Relaxed structures: Fm-3m BaTe(100) on Immm Rb2PtS2(001)

2 cells of BaTe(100) on 2 of Rb2PtS2(001), with [010] along [010]; the film is strained by +3.7% and +3.4% in the plane and −0.9% along its normal. The learned potential PET-MAD placed the film on the substrate, for up to three pairs of terminations. DFT then relaxed up to 6 Å on each side of the interface, with the rest of the substrate held and the rest of the film rigid, and the same atoms of each slab alone.

The interface (12 Ba, 10 Pt, 20 Rb, 20 S and 12 Te atoms), relaxed in r2SCAN+rVV10:
74
Lattice="0 7.2623 0 -7.283 0 0 0 0 57.6" pbc="T T F"
Rb -5.463 3.635 7.276
Rb -1.821 3.635 7.276
Pt -5.469 0.001 8.938
Pt -1.827 0.001 8.938
S -3.646 1.522 8.937
S -0.005 1.522 8.937
S -3.649 5.741 8.937
S -0.008 5.741 8.937
Rb -5.469 3.631 10.894
Rb -1.827 3.631 10.894
Rb -7.282 7.261 11.972
Rb -3.64 7.261 11.972
S -5.462 2.104 13.872
S -1.821 2.104 13.872
Pt -3.642 3.631 13.872
Pt 0 3.631 13.872
S -5.462 5.158 13.872
S -1.821 5.158 13.872
Rb -3.642 0 15.75
Rb 0 0 15.75
Rb -5.462 3.631 16.89
Rb -1.821 3.631 16.89
Pt -5.462 0 18.768
Pt -1.821 0 18.768
S -3.642 1.527 18.768
S 0 1.527 18.768
S -3.642 5.736 18.768
S 0 5.736 18.768
Rb -5.462 3.631 20.645
Rb -1.821 3.631 20.645
Rb -3.642 0 21.786
Rb 0 0 21.786
S -5.462 2.104 23.664
S -1.821 2.104 23.664
Pt -3.642 3.631 23.664
Pt 0 3.631 23.664
S -5.462 5.158 23.664
S -1.821 5.158 23.664
Rb -3.638 0.017 25.588
Rb -7.28 7.241 25.596
Rb -5.453 3.638 26.649
Rb -1.807 3.636 26.649
S -7.268 1.519 28.521
S -3.627 5.74 28.53
Pt -5.448 7.26 28.627
Pt -1.806 7.261 28.627
S -3.627 1.498 28.662
S -7.269 5.764 28.734
Rb -5.441 3.617 30.147
Rb -1.81 3.616 30.147
Ba -3.623 1.562 32.941
Te -7.264 1.974 32.949
Te -3.622 5.303 32.945
Ba -7.264 5.722 32.903
Te -3.62 1.769 36.365
Ba -7.262 1.874 36.391
Ba -3.621 5.405 36.389
Te -7.262 5.51 36.354
Te -7.262 1.824 39.865
Ba -3.62 1.824 39.865
Ba -7.262 5.455 39.865
Te -3.62 5.455 39.865
Ba -7.262 1.824 43.344
Te -3.62 1.824 43.344
Te -7.262 5.455 43.344
Ba -3.62 5.455 43.344
Te -7.263 1.826 46.818
Ba -3.614 1.828 46.84
Ba -7.256 5.459 46.84
Te -3.622 5.457 46.818
Ba -7.259 1.825 50.203
Ba -3.617 5.456 50.203
Te -3.618 1.826 50.285
Te -7.259 5.457 50.285

The strained slab of Fm-3m BaTe(100) alone (12 Ba and 12 Te atoms), relaxed in r2SCAN+rVV10:
24
Lattice="0 7.2623 0 -7.283 0 0 0 0 30.72" pbc="T T F"
Te -7.255 1.828 6.677
Te -3.616 5.46 6.678
Ba -3.615 1.82 6.762
Ba -7.255 5.453 6.759
Ba -7.258 1.824 10.125
Te -3.616 1.827 10.145
Te -7.258 5.457 10.146
Ba -3.616 5.454 10.123
Te -7.258 1.823 13.623
Ba -3.616 1.823 13.623
Ba -7.258 5.454 13.623
Te -3.616 5.454 13.623
Ba -7.258 1.823 17.102
Te -3.616 1.823 17.102
Te -7.258 5.454 17.102
Ba -3.616 5.454 17.102
Te -7.259 1.825 20.576
Ba -3.61 1.827 20.598
Ba -7.252 5.458 20.598
Te -3.617 5.456 20.576
Ba -7.255 1.823 23.961
Te -3.614 1.825 24.043
Te -7.255 5.456 24.043
Ba -3.613 5.455 23.961
